Relaxed crystal structures

CuFeCl6 (R3), relaxed in r2SCAN+U+rVV10:
{"group": "R3", "cell": {"a": 6.001, "c": 17.189}, "sites": [["Fe", "3a", 0, 0, 0.3333], ["Cu", "3a", 0, 0, 0.666], ["Cl", "9b", 0.358, 0.0061, 0.0781], ["Cl", "9b", 0.9957, 0.6414, 0.921]]}

AgFeCl6 (R3), relaxed in r2SCAN+U+rVV10:
{"group": "R3", "cell": {"a": 6.181, "c": 17.26}, "sites": [["Fe", "3a", 0, 0, 0.3333], ["Ag", "3a", 0, 0, 0.666], ["Cl", "9b", 0.3461, 0.9874, 0.0804], ["Cl", "9b", 0.0148, 0.6555, 0.9191]]}

AgFeCl6 (P2/m), relaxed in r2SCAN+U+rVV10:
{"group": "P2/m", "cell": {"a": 6.196, "b": 10.684, "c": 6.086, "beta": 109.48}, "sites": [["Ag", "2i", 0, 0.1681, 0], ["Fe", "2j", 0.5, 0.3349, 0], ["Cl", "2m", 0.2341, 0, 0.2525], ["Cl", "2n", 0.7178, 0.5, 0.242], ["Cl", "4o", 0.2638, 0.3302, 0.2389], ["Cl", "4o", 0.745, 0.1812, 0.2415]]}

AgFeCl6 (P21/m), relaxed in r2SCAN+U+rVV10:
{"group": "P2_1/m", "cell": {"a": 18.305, "b": 3.567, "c": 5.617, "beta": 90.83}, "sites": [["Ag", "2e", 0.0941, 0.25, 0.0148], ["Fe", "2e", 0.5961, 0.75, 0.0232], ["Cl", "2e", 0.9747, 0.25, 0.7497], ["Cl", "2e", 0.146, 0.75, 0.7604], ["Cl", "2e", 0.1935, 0.25, 0.3008], ["Cl", "2e", 0.4747, 0.75, 0.7673], ["Cl", "2e", 0.6334, 0.25, 0.7737], ["Cl", "2e", 0.6864, 0.75, 0.2739]]}

AgFeCl6 (P-1), relaxed in r2SCAN+U+rVV10:
{"group": "P-1", "cell": {"a": 8.931, "b": 7.503, "c": 5.844, "alpha": 95.2, "beta": 92.87, "gamma": 98.34}, "sites": [["Ag", "2i", 0.1774, 0.1813, 0.0107], ["Fe", "2i", 0.2079, 0.6815, 0.0423], ["Cl", "2i", 0.9629, 0.1509, 0.7412], ["Cl", "2i", 0.9343, 0.5954, 0.775], ["Cl", "2i", 0.2883, 0.4973, 0.7749], ["Cl", "2i", 0.2674, 0.9347, 0.8146], ["Cl", "2i", 0.3729, 0.2139, 0.2836], ["Cl", "2i", 0.3925, 0.7403, 0.3059]]}

CuFeCl6 (P-1), relaxed in r2SCAN+U+rVV10:
{"group": "P-1", "cell": {"a": 9.043, "b": 6.9, "c": 5.751, "alpha": 89.97, "beta": 92.24, "gamma": 100.97}, "sites": [["Cu", "2i", 0.1784, 0.1718, 0.0237], ["Fe", "2i", 0.1994, 0.6743, 0.0436], ["Cl", "2i", 0.9561, 0.1158, 0.7653], ["Cl", "2i", 0.9525, 0.6137, 0.7651], ["Cl", "2i", 0.2836, 0.4457, 0.8075], ["Cl", "2i", 0.2811, 0.9479, 0.8089], ["Cl", "2i", 0.3713, 0.218, 0.2816], ["Cl", "2i", 0.3747, 0.721, 0.3191]]}
